Relaxed structures from a DFT study of these cases:
- the reaction O-H* + MoO2Cl2 → O-MoOCl2(OH)* at a full inhibitor layer of aniline (bound by aniline + OH* → C6H6N* + H2O; 3.9 per nm²), less one molecule per cell, on amorphous Ta2O5 with 4.7 OH per nm²
- the reaction O-H* + MoO2Cl2 → O-MoO2Cl* + HCl at a full inhibitor layer of aniline (bound by aniline + OH* → C6H6N* + H2O; 3.9 per nm²), less one molecule per cell, on amorphous Ta2O5 with 4.7 OH per nm²
- MoO2Cl2 adsorbed on a full inhibitor layer of aniline (bound by aniline + OH* → C6H6N* + H2O; 3.9 per nm²) on amorphous Ta2O5 with 4.7 OH per nm²
- the reaction [C6H5N]H* + MoO2Cl2 → [C6H5N]MoOCl2(OH)* at a full inhibitor layer of aniline (bound by aniline + OH* → C6H6N* + H2O; 3.9 per nm²) on amorphous Ta2O5 with 4.7 OH per nm²
- MoO2Cl2 adsorbed on a full inhibitor layer of aniline (bound by aniline + OH* → C6H6N* + H2O; 3.9 per nm²), less one molecule per cell, on amorphous Ta2O5 with 4.7 OH per nm²
- the reaction [C6H6N]* + MoO2Cl2 → Cl* + [C6H6N]MoO2Cl at a full inhibitor layer of aniline (bound by aniline + OH* → C6H6N* + H2O; 3.9 per nm²), less one molecule per cell, on amorphous Ta2O5 with 4.7 OH per nm²

They can include metastable forms and reference structures, such as a clean host or a free molecule. Learned potentials proposed many of the starting structures, and made any amorphous part.

A slab (C30Cl2H37MoN5O63Ta24), relaxed in r2SCAN+rVV10 with the first 49 atoms held:
162
Lattice="11.1278 0 0 -0.443 11.4116 0 0 0 30" pbc="T T F"
H 3.724 9.519 6
H 2.882 7.387 6.176
O 2.842 9.295 6.318
O 2.924 6.495 6.567
H 0.595 9.244 6.573
H 1.854 0.684 7.546
O 0.745 9.534 7.479
H 6.773 5.905 7.679
O 9.882 7.999 7.74
O 7.698 6.181 7.752
O 4.599 10.291 7.785
O 2.536 0.328 8.125
O 4.84 5.154 8.054
Ta 2.679 9.712 8.248
Ta 3.183 6.081 8.387
O 7.596 0.341 8.471
O 9.711 10.951 8.577
H 5.228 4.593 8.747
O 1.61 5.16 8.701
O 10.525 2.332 8.774
O 10.202 5.142 8.752
Ta 9.133 6.652 8.841
O 3.209 7.957 8.753
Ta 5.841 0.005 9.033
O 1.934 2.64 8.963
Ta 10.502 9.309 9.037
O 4.866 1.625 9.154
Ta 9.224 1.087 9.33
Ta 0.371 3.85 9.551
O 7.918 2.576 9.663
O 1.227 9.525 9.707
Ta 3.028 1.444 9.814
O 8.508 8.423 9.819
O 3.427 10.754 9.916
O -0.254 7.551 10.129
O 3.652 5.793 10.381
O 8.093 5.995 10.474
O 5.946 4.169 10.618
O 5.814 10.594 10.649
Ta 7.89 4.029 10.814
O 9.86 3.814 10.904
O 9.649 0.663 11.041
O 5.704 8.032 10.97
O 10.435 9.963 11.014
O 1.763 1.004 11.234
O 3.557 2.826 11.165
O 1.224 3.877 11.188
Ta 7.494 7.897 11.373
O 2.809 8.551 11.393
Ta 4.325 4.607 11.554
Ta 0.823 8.418 11.563
Ta 4.368 9.519 11.556
Ta -0.266 11.359 12.282
O 1.361 6.81 12.495
O 7.623 9.366 12.547
O 3.806 11.189 12.509
O -0.067 1.987 12.58
O 8.011 3.482 12.573
Ta 1.93 2.697 12.697
O 1.01 9.978 12.728
O 10.286 8.066 12.757
Ta 10.08 3.613 12.94
O 2.91 4.637 12.934
O 5.392 5.463 12.924
O 9.961 5.451 12.954
O 7.726 6.809 13.004
O 4.837 8.917 13.258
H 7.954 1.309 13.747
O 3.544 2.328 13.68
O 9.601 10.943 13.66
O 1.637 0.863 13.774
O 0.77 3.929 13.786
Ta 3.511 0.395 14.067
O 7.51 0.518 14.072
Ta 1.845 5.858 14.112
Ta 9.709 6.983 14.111
Ta 6.543 5.915 14.337
Ta 8.021 10.091 14.309
O 9.376 3.146 14.696
O 2.945 7.348 14.681
O 0.2 6.51 14.981
O 8.731 8.465 14.975
O 3.084 10.13 15.034
O 8.391 5.682 15.148
Ta 4.255 8.626 15.099
H 3.325 3.989 15.235
O 4.926 0.902 15.311
H 10.628 1.021 15.262
O 6.377 4.285 15.336
O 5.72 7.221 15.285
O 6.159 9.976 15.27
N 2.752 4.75 15.596
Ta 8.137 3.777 15.925
Ta 6.573 0.395 16.057
C 10.624 1.026 16.339
O 7.436 2.052 16.369
N 8.257 10.898 16.364
H 1.116 2.422 16.46
H 1.639 9.139 16.587
C 9.7 0.243 17.033
C 0.418 1.81 17.026
C 2.825 4.8 16.972
H 8.016 10.11 16.965
H 4.273 3.211 17.128
N 4.206 8.609 17.142
H 1.389 6.391 17.173
N 8.946 4.32 17.636
H 5.054 8.286 17.599
C 1.879 9.13 17.642
C 3.667 3.922 17.683
C 2.041 5.706 17.703
N 5.946 0.122 17.927
H 9.904 4.093 17.899
H 4.786 10.806 17.962
C 3.194 8.863 18.062
H -0.118 9.593 18.211
H 6.411 4.602 18.297
C 8.397 5.443 18.276
C 9.743 0.25 18.433
C 0.448 1.823 18.416
H 10.253 6.527 18.444
C 7.018 5.48 18.501
C 9.182 6.552 18.619
C 0.88 9.37 18.569
H 7.772 1.937 18.687
H 1.167 2.44 18.943
C 6.423 6.619 19.027
H 8.575 11.071 18.987
C 5.981 0.827 19.137
C 10.668 1.03 19.114
C 3.722 3.963 19.067
C 2.106 5.742 19.086
H 5.352 6.606 19.207
C 8.579 7.68 19.157
C 6.988 1.76 19.408
C 7.2 7.727 19.353
H 9.197 8.529 19.429
C 3.449 8.832 19.442
H 4.378 3.279 19.593
H 1.51 6.47 19.623
C 2.944 4.873 19.781
H 4.454 8.627 19.792
H 6.747 8.614 19.783
C 1.144 9.341 19.936
H 3.738 11.333 19.891
C 4.983 0.619 20.1
H 10.671 1.026 20.198
O 10.373 4.237 20.395
C 2.436 9.06 20.363
C 6.992 2.456 20.607
H 0.355 9.524 20.655
H 7.778 3.18 20.78
H 3.001 4.91 20.864
C 5.005 1.313 21.301
H 2.664 9.022 21.422
O -0.084 6.64 21.459
C 6.008 2.239 21.566
Mo 10.23 5.204 21.761
H 4.217 1.139 22.024
Cl 8.072 5.621 22.237
H 6.018 2.79 22.498
Cl 0.069 4.162 23.507

A slab (C30Cl2H37MoN5O63Ta24), relaxed in r2SCAN+rVV10 with the first 49 atoms held:
162
Lattice="11.1278 0 0 -0.443 11.4116 0 0 0 30" pbc="T T F"
H 3.724 9.519 6
H 2.882 7.387 6.176
O 2.842 9.295 6.318
O 2.924 6.495 6.567
H 0.595 9.244 6.573
H 1.854 0.684 7.546
O 0.745 9.534 7.479
H 6.773 5.905 7.679
O 9.882 7.999 7.74
O 7.698 6.181 7.752
O 4.599 10.291 7.785
O 2.536 0.328 8.125
O 4.84 5.154 8.054
Ta 2.679 9.712 8.248
Ta 3.183 6.081 8.387
O 7.596 0.341 8.471
O 9.711 10.951 8.577
H 5.228 4.593 8.747
O 1.61 5.16 8.701
O 10.525 2.332 8.774
O 10.202 5.142 8.752
Ta 9.133 6.652 8.841
O 3.209 7.957 8.753
Ta 5.841 0.005 9.033
O 1.934 2.64 8.963
Ta 10.502 9.309 9.037
O 4.866 1.625 9.154
Ta 9.224 1.087 9.33
Ta 0.371 3.85 9.551
O 7.918 2.576 9.663
O 1.227 9.525 9.707
Ta 3.028 1.444 9.814
O 8.508 8.423 9.819
O 3.427 10.754 9.916
O -0.254 7.551 10.129
O 3.652 5.793 10.381
O 8.093 5.995 10.474
O 5.946 4.169 10.618
O 5.814 10.594 10.649
Ta 7.89 4.029 10.814
O 9.86 3.814 10.904
O 9.649 0.663 11.041
O 5.704 8.032 10.97
O 10.435 9.963 11.014
O 1.763 1.004 11.234
O 3.557 2.826 11.165
O 1.224 3.877 11.188
Ta 7.494 7.897 11.373
O 2.809 8.551 11.393
Ta 4.322 4.604 11.554
Ta 0.823 8.419 11.563
Ta 4.368 9.517 11.559
Ta -0.265 11.359 12.28
O 1.355 6.808 12.492
O 7.628 9.365 12.54
O 3.801 11.181 12.518
O -0.069 1.99 12.58
O 8.009 3.48 12.575
Ta 1.926 2.696 12.697
O 1.012 9.977 12.729
O 10.286 8.069 12.757
Ta 10.079 3.617 12.941
O 2.914 4.638 12.941
O 5.397 5.446 12.927
O 9.954 5.453 12.957
O 7.73 6.809 13.006
O 4.831 8.914 13.264
O 9.604 10.946 13.649
H 7.927 1.306 13.677
O 3.539 2.326 13.678
O 1.636 0.866 13.774
O 0.769 3.931 13.786
O 7.501 0.518 14.033
Ta 3.511 0.399 14.073
Ta 1.835 5.857 14.113
Ta 9.704 6.993 14.111
Ta 6.543 5.917 14.334
Ta 8.018 10.101 14.306
O 9.382 3.166 14.705
O 2.93 7.358 14.666
O 0.193 6.511 14.978
O 8.73 8.474 14.975
Ta 4.23 8.631 15.098
O 3.08 10.141 15.086
H 10.721 0.994 15.196
O 8.389 5.692 15.164
O 4.929 0.919 15.287
H 3.341 4.04 15.259
O 5.724 7.233 15.256
O 6.177 9.985 15.26
O 6.368 4.313 15.385
N 2.734 4.774 15.62
Ta 8.135 3.789 15.926
Ta 6.577 0.406 16.041
C 10.685 1.054 16.27
N 8.285 10.957 16.328
O 7.403 2.071 16.357
H 1.211 2.411 16.368
C 0.481 1.849 16.943
C 9.722 0.333 16.975
C 2.766 4.782 17.001
H 1.82 9.534 17.014
H 8.051 10.195 16.965
H 4.282 3.256 17.133
N 4.295 8.484 17.135
H 1.252 6.303 17.229
H 5.143 8.033 17.466
C 3.626 3.914 17.7
N 8.956 4.175 17.671
C 1.919 5.621 17.745
H 9.921 3.848 17.762
N 5.938 0.033 17.875
H 4.88 10.627 17.865
C 2.151 9.268 18.01
H 6.421 4.894 18.135
C 3.424 8.707 18.198
C 0.47 1.94 18.332
C 9.716 0.427 18.372
H 7.592 1.922 18.81
H 1.201 2.554 18.845
C 8.462 4.723 18.849
H 0.345 9.936 18.931
H 8.512 11.312 18.934
C 10.64 1.218 19.042
C 7.106 5.06 18.965
Cl 7.945 8.464 18.966
C 5.877 0.662 19.127
C 3.629 3.88 19.086
C 1.933 5.582 19.131
C 1.317 9.485 19.099
C 6.808 1.636 19.499
C 3.817 8.364 19.501
H 4.297 3.198 19.601
H 1.287 6.258 19.681
H 4.797 7.925 19.654
H 3.676 10.997 19.739
C 2.783 4.714 19.814
H 10.359 4.64 19.857
C 9.31 4.904 19.948
C 4.868 0.309 20.032
H 10.601 1.273 20.124
C 6.612 5.553 20.161
H 5.553 5.769 20.244
C 1.72 9.147 20.389
C 2.976 8.58 20.58
C 6.753 2.205 20.763
H 2.79 4.69 20.898
H 7.498 2.939 21.041
C 8.806 5.4 21.139
Mo 7.742 9.082 21.136
H 1.064 9.328 21.232
O 7.757 10.756 21.152
C 4.819 0.889 21.29
C 7.456 5.73 21.256
H 3.315 8.315 21.574
C 5.766 1.835 21.668
O 6.256 8.628 21.77
H 4.03 0.597 21.974
H 9.468 5.52 21.986
H 7.055 6.072 22.202
Cl 9.436 8.482 22.504
H 5.736 2.279 22.656

A slab (C30H37N5O61Ta24), relaxed in r2SCAN+rVV10 with the first 49 atoms held:
157
Lattice="11.1278 0 0 -0.443 11.4116 0 0 0 30" pbc="T T F"
H 3.724 9.519 6
H 2.882 7.387 6.176
O 2.842 9.295 6.318
O 2.924 6.495 6.567
H 0.595 9.244 6.573
H 1.854 0.684 7.546
O 0.745 9.534 7.479
H 6.773 5.905 7.679
O 9.882 7.999 7.74
O 7.698 6.181 7.752
O 4.599 10.291 7.785
O 2.536 0.328 8.125
O 4.84 5.154 8.054
Ta 2.679 9.712 8.248
Ta 3.183 6.081 8.387
O 7.596 0.341 8.471
O 9.711 10.951 8.577
H 5.228 4.593 8.747
O 1.61 5.16 8.701
O 10.525 2.332 8.774
O 10.202 5.142 8.752
Ta 9.133 6.652 8.841
O 3.209 7.957 8.753
Ta 5.841 0.005 9.033
O 1.934 2.64 8.963
Ta 10.502 9.309 9.037
O 4.866 1.625 9.154
Ta 9.224 1.087 9.33
Ta 0.371 3.85 9.551
O 7.918 2.576 9.663
O 1.227 9.525 9.707
Ta 3.028 1.444 9.814
O 8.508 8.423 9.819
O 3.427 10.754 9.916
O -0.254 7.551 10.129
O 3.652 5.793 10.381
O 8.093 5.995 10.474
O 5.946 4.169 10.618
O 5.814 10.594 10.649
Ta 7.89 4.029 10.814
O 9.86 3.814 10.904
O 9.649 0.663 11.041
O 5.704 8.032 10.97
O 10.435 9.963 11.014
O 1.763 1.004 11.234
O 3.557 2.826 11.165
O 1.224 3.877 11.188
Ta 7.494 7.897 11.373
O 2.809 8.551 11.393
Ta 4.323 4.606 11.554
Ta 0.822 8.419 11.563
Ta 4.367 9.517 11.558
Ta -0.268 11.359 12.284
O 1.36 6.811 12.493
O 7.624 9.366 12.544
O 3.799 11.18 12.518
O -0.066 1.988 12.576
O 8.012 3.487 12.575
Ta 1.93 2.694 12.697
O 1.012 9.979 12.729
O 10.286 8.07 12.756
Ta 10.086 3.617 12.935
O 2.915 4.633 12.941
O 5.395 5.459 12.921
O 9.961 5.454 12.954
O 7.73 6.809 13.003
O 4.832 8.913 13.264
H 7.951 1.309 13.725
O 3.542 2.319 13.68
O 9.601 10.947 13.658
O 1.632 0.864 13.778
O 0.772 3.929 13.784
Ta 3.505 0.39 14.073
O 7.51 0.52 14.059
Ta 1.842 5.859 14.113
Ta 9.708 6.989 14.11
Ta 6.545 5.913 14.332
Ta 8.015 10.094 14.307
O 9.39 3.149 14.694
O 2.941 7.349 14.681
O 0.198 6.514 14.977
O 8.731 8.469 14.973
Ta 4.245 8.629 15.101
O 3.077 10.129 15.073
H 10.637 1.026 15.248
O 8.391 5.688 15.155
O 4.923 0.902 15.3
H 3.3 4.003 15.269
O 5.724 7.223 15.268
O 6.169 9.981 15.26
O 6.376 4.295 15.352
N 2.724 4.767 15.618
Ta 8.144 3.78 15.911
Ta 6.573 0.404 16.054
C 10.631 1.044 16.326
O 7.42 2.06 16.351
H 1.12 2.444 16.435
N 8.265 10.915 16.359
H 1.762 9.372 16.916
C 9.706 0.266 17.024
C 0.422 1.837 17.005
C 2.789 4.825 16.996
H 8.024 10.135 16.968
N 4.306 8.552 17.145
H 4.256 3.254 17.152
H 1.333 6.404 17.199
H 5.166 8.149 17.507
N 8.965 4.206 17.643
C 3.638 3.956 17.707
C 1.993 5.724 17.726
H 9.916 3.877 17.81
N 5.938 0.131 17.913
C 2.105 9.249 17.936
H 4.814 10.78 17.944
H 6.4 4.831 17.974
C 3.422 8.826 18.183
C 9.748 0.284 18.424
C 0.447 1.867 18.397
C 8.447 4.994 18.672
C 7.075 5.268 18.708
H 7.717 1.954 18.766
H 0.232 9.831 18.773
H 1.171 2.483 18.918
C 1.239 9.497 18.99
H 8.588 11.102 18.984
C 5.918 0.828 19.13
C 10.668 1.076 19.099
C 3.683 3.986 19.092
C 2.05 5.748 19.111
C 6.91 1.759 19.459
C 3.829 8.67 19.518
H 4.347 3.311 19.617
H 10.339 5.29 19.647
H 1.447 6.472 19.648
C 9.275 5.505 19.675
C 6.544 6.043 19.726
H 4.851 8.369 19.723
C 2.888 4.88 19.806
H 5.472 6.201 19.756
H 3.64 11.324 19.779
C 4.878 0.6 20.041
H 10.672 1.076 20.183
C 1.648 9.323 20.31
C 2.95 8.904 20.564
C 6.87 2.419 20.68
C 8.733 6.284 20.688
C 7.37 6.56 20.72
H 7.645 3.142 20.913
H 2.933 4.906 20.889
H 0.962 9.515 21.126
C 4.855 1.257 21.261
H 9.385 6.674 21.462
H 6.953 7.158 21.521
C 5.853 2.167 21.594
H 3.292 8.773 21.584
H 4.039 1.063 21.949
H 5.833 2.683 22.546

A slab (C30H37N5O61Ta24), relaxed in r2SCAN+rVV10 with the first 49 atoms held:
157
Lattice="11.1278 0 0 -0.443 11.4116 0 0 0 30" pbc="T T F"
H 3.724 9.519 6
H 2.882 7.387 6.176
O 2.842 9.295 6.318
O 2.924 6.495 6.567
H 0.595 9.244 6.573
H 1.854 0.684 7.546
O 0.745 9.534 7.479
H 6.773 5.905 7.679
O 9.882 7.999 7.74
O 7.698 6.181 7.752
O 4.599 10.291 7.785
O 2.536 0.328 8.125
O 4.84 5.154 8.054
Ta 2.679 9.712 8.248
Ta 3.183 6.081 8.387
O 7.596 0.341 8.471
O 9.711 10.951 8.577
H 5.228 4.593 8.747
O 1.61 5.16 8.701
O 10.525 2.332 8.774
O 10.202 5.142 8.752
Ta 9.133 6.652 8.841
O 3.209 7.957 8.753
Ta 5.841 0.005 9.033
O 1.934 2.64 8.963
Ta 10.502 9.309 9.037
O 4.866 1.625 9.154
Ta 9.224 1.087 9.33
Ta 0.371 3.85 9.551
O 7.918 2.576 9.663
O 1.227 9.525 9.707
Ta 3.028 1.444 9.814
O 8.508 8.423 9.819
O 3.427 10.754 9.916
O -0.254 7.551 10.129
O 3.652 5.793 10.381
O 8.093 5.995 10.474
O 5.946 4.169 10.618
O 5.814 10.594 10.649
Ta 7.89 4.029 10.814
O 9.86 3.814 10.904
O 9.649 0.663 11.041
O 5.704 8.032 10.97
O 10.435 9.963 11.014
O 1.763 1.004 11.234
O 3.557 2.826 11.165
O 1.224 3.877 11.188
Ta 7.494 7.897 11.373
O 2.809 8.551 11.393
Ta 4.323 4.606 11.55
Ta 0.821 8.414 11.565
Ta 4.367 9.517 11.56
Ta -0.258 11.358 12.277
O 1.361 6.805 12.488
O 7.627 9.366 12.546
O 3.805 11.184 12.524
O -0.061 1.986 12.585
O 8.003 3.489 12.574
Ta 1.931 2.7 12.698
O 1.014 9.976 12.727
O 10.289 8.065 12.763
Ta 10.077 3.609 12.949
O 2.911 4.633 12.93
O 5.386 5.476 12.912
O 9.959 5.448 12.963
O 7.73 6.811 13
O 4.827 8.917 13.27
O 3.556 2.332 13.681
O 9.616 10.941 13.658
O 1.653 0.867 13.779
H 7.996 1.314 13.766
O 0.774 3.927 13.789
Ta 3.527 0.412 14.08
O 7.537 0.527 14.078
Ta 1.844 5.858 14.113
Ta 9.714 6.982 14.118
Ta 6.537 5.927 14.318
Ta 8.036 10.091 14.308
O 9.368 3.142 14.688
O 2.926 7.364 14.674
O 0.202 6.508 14.984
O 8.731 8.461 14.976
O 8.377 5.681 15.146
Ta 4.232 8.635 15.106
O 3.094 10.151 15.094
H 10.657 1.033 15.234
H 3.335 4.003 15.213
O 4.955 0.917 15.31
O 6.348 4.299 15.329
O 5.717 7.228 15.268
O 6.181 9.984 15.268
N 2.776 4.769 15.584
Ta 8.097 3.78 15.905
Ta 6.595 0.388 16.062
C 10.641 1.069 16.31
O 7.456 2.053 16.386
H 1.091 2.515 16.408
N 8.3 10.908 16.358
C 9.727 0.283 17.014
C 0.406 1.898 16.983
H 4.386 3.265 17.038
C 2.911 4.832 16.958
H 8.082 10.122 16.97
N 4.294 8.509 17.148
H 1.855 9.621 17.059
H 1.454 6.401 17.232
H 6.952 6.197 17.514
H 5.111 7.996 17.465
C 3.798 3.966 17.624
N 8.878 4.338 17.625
C 2.151 5.729 17.723
N 5.986 0.098 17.928
H 9.618 3.717 17.961
H 4.878 10.734 17.976
C 7.798 6.461 18.14
C 2.215 9.406 18.058
C 3.48 8.822 18.231
C 8.847 5.551 18.321
C 9.756 0.329 18.414
C 0.418 1.954 18.374
H 7.024 8.403 18.619
H 7.736 1.967 18.736
C 7.834 7.696 18.774
H 1.126 2.595 18.888
C 3.919 4.002 19.004
H 0.445 10.137 18.996
H 8.597 11.149 18.976
C 5.974 0.803 19.143
C 10.652 1.154 19.083
C 2.284 5.757 19.103
C 9.896 5.885 19.184
C 1.418 9.688 19.157
H 10.713 5.185 19.32
C 6.949 1.76 19.445
H 4.606 3.325 19.496
C 3.909 8.536 19.538
C 8.888 8.032 19.616
H 1.704 6.475 19.671
H 4.873 8.06 19.686
C 3.162 4.897 19.756
C 9.912 7.114 19.824
H 3.735 11.258 19.837
C 4.958 0.559 20.075
H 8.907 8.993 20.115
H 10.645 1.175 20.168
C 1.852 9.401 20.449
H 10.739 7.364 20.478
C 3.102 8.818 20.629
C 6.914 2.436 20.657
H 3.264 4.928 20.834
H 7.677 3.177 20.868
C 4.937 1.235 21.285
H 1.223 9.628 21.302
C 5.916 2.175 21.589
H 3.458 8.582 21.626
H 4.139 1.028 21.99
H 5.896 2.703 22.535

A slab (C30Cl2H37MoN5O63Ta24), relaxed in r2SCAN+rVV10 with the first 49 atoms held:
162
Lattice="11.1278 0 0 -0.443 11.4116 0 0 0 30" pbc="T T F"
H 3.724 9.519 6
H 2.882 7.387 6.176
O 2.842 9.295 6.318
O 2.924 6.495 6.567
H 0.595 9.244 6.573
H 1.854 0.684 7.546
O 0.745 9.534 7.479
H 6.773 5.905 7.679
O 9.882 7.999 7.74
O 7.698 6.181 7.752
O 4.599 10.291 7.785
O 2.536 0.328 8.125
O 4.84 5.154 8.054
Ta 2.679 9.712 8.248
Ta 3.183 6.081 8.387
O 7.596 0.341 8.471
O 9.711 10.951 8.577
H 5.228 4.593 8.747
O 1.61 5.16 8.701
O 10.525 2.332 8.774
O 10.202 5.142 8.752
Ta 9.133 6.652 8.841
O 3.209 7.957 8.753
Ta 5.841 0.005 9.033
O 1.934 2.64 8.963
Ta 10.502 9.309 9.037
O 4.866 1.625 9.154
Ta 9.224 1.087 9.33
Ta 0.371 3.85 9.551
O 7.918 2.576 9.663
O 1.227 9.525 9.707
Ta 3.028 1.444 9.814
O 8.508 8.423 9.819
O 3.427 10.754 9.916
O -0.254 7.551 10.129
O 3.652 5.793 10.381
O 8.093 5.995 10.474
O 5.946 4.169 10.618
O 5.814 10.594 10.649
Ta 7.89 4.029 10.814
O 9.86 3.814 10.904
O 9.649 0.663 11.041
O 5.704 8.032 10.97
O 10.435 9.963 11.014
O 1.763 1.004 11.234
O 3.557 2.826 11.165
O 1.224 3.877 11.188
Ta 7.494 7.897 11.373
O 2.809 8.551 11.393
Ta 4.322 4.599 11.548
Ta 4.365 9.523 11.544
Ta 0.825 8.419 11.563
Ta -0.266 11.36 12.281
O 1.352 6.805 12.495
O 3.792 11.215 12.48
O 11.039 1.996 12.608
O 7.99 3.49 12.569
O 7.616 9.362 12.555
Ta 1.905 2.712 12.698
O 1.009 9.97 12.729
O 10.285 8.069 12.764
O 2.901 4.652 12.912
O 5.406 5.425 12.941
Ta 10.039 3.612 12.992
O 9.946 5.452 12.988
O 7.739 6.808 13.021
O 4.845 8.956 13.244
O 9.606 10.928 13.644
O 1.647 0.854 13.739
O 3.52 2.356 13.701
O 0.763 3.939 13.799
H 8.114 1.387 13.87
Ta 3.521 0.415 14.041
O 7.615 0.603 14.132
Ta 1.861 5.871 14.113
Ta 9.733 6.995 14.129
Ta 6.57 5.896 14.326
Ta 8.015 10.09 14.312
O 2.959 7.385 14.621
O 9.27 3.23 14.716
O 0.225 6.528 14.995
O 8.759 8.491 14.997
H 10.564 1.075 15.142
H 3.4 4.026 15.061
Ta 4.273 8.635 15.094
O 3.149 10.192 15.057
O 5.031 0.953 15.21
O 8.416 5.733 15.242
O 5.737 7.222 15.24
O 6.198 10.015 15.247
O 6.441 4.258 15.34
N 2.86 4.75 15.534
Ta 6.624 0.486 16.031
H 1.413 2.095 16.149
Ta 8.143 3.88 16.111
C 10.762 0.907 16.186
H 1.53 8.831 16.218
N 8.275 10.94 16.388
O 7.462 2.145 16.547
H 4.533 3.074 16.675
C 0.768 1.47 16.761
C 9.881 0.145 16.95
C 3.06 4.631 16.894
H 7.753 7.339 17.022
H 8.064 10.131 16.969
N 4.048 8.491 17.099
O 9.904 3.418 17.34
C 1.64 8.819 17.294
C 3.984 3.684 17.386
H 1.617 6.126 17.463
H 4.296 11.167 17.507
H 10.673 9.007 17.61
N 5.676 0.082 17.748
H 4.84 8.198 17.664
C 2.345 5.406 17.818
C 2.908 8.657 17.88
N 7.945 4.886 18.005
C 7.303 7.215 17.998
C 1.048 1.296 18.109
C 0.514 8.916 18.088
H 6.946 9.311 18.303
C 9.731 11.38 18.308
H 1.916 1.769 18.555
C 7.233 5.939 18.578
C 4.182 3.53 18.747
C 6.885 8.318 18.733
C 0.172 0.541 18.878
Mo 9.467 4.09 18.88
H 9.094 10.741 18.913
C 5.786 0.18 19.128
H 7.9 0.551 19.107
H 4.88 2.778 19.103
C 2.561 5.25 19.178
Cl 10.158 6.252 19.217
C 2.988 8.602 19.277
C 0.608 8.889 19.477
H 3.239 11.303 19.484
H 7.504 2.781 19.639
C 7.022 0.427 19.73
C 3.475 4.314 19.656
H 3.953 8.448 19.74
C 4.65 0.058 19.943
H 0.37 0.385 19.932
C 6.662 5.792 19.852
H 1.992 5.855 19.871
O 8.378 3.015 19.984
C 6.371 8.176 20.016
C 1.854 8.728 20.064
H -0.282 8.978 20.088
H 6.595 4.81 20.298
Cl -0.006 3.547 20.407
C 6.229 6.902 20.556
H 6.073 9.053 20.578
H 3.618 4.183 20.723
C 7.129 0.517 21.112
H 1.948 8.683 21.144
C 4.766 0.148 21.32
H 5.8 6.772 21.542
H 8.099 0.719 21.552
H 3.877 0.049 21.932
C 6.006 0.368 21.917
H 6.091 0.435 22.994
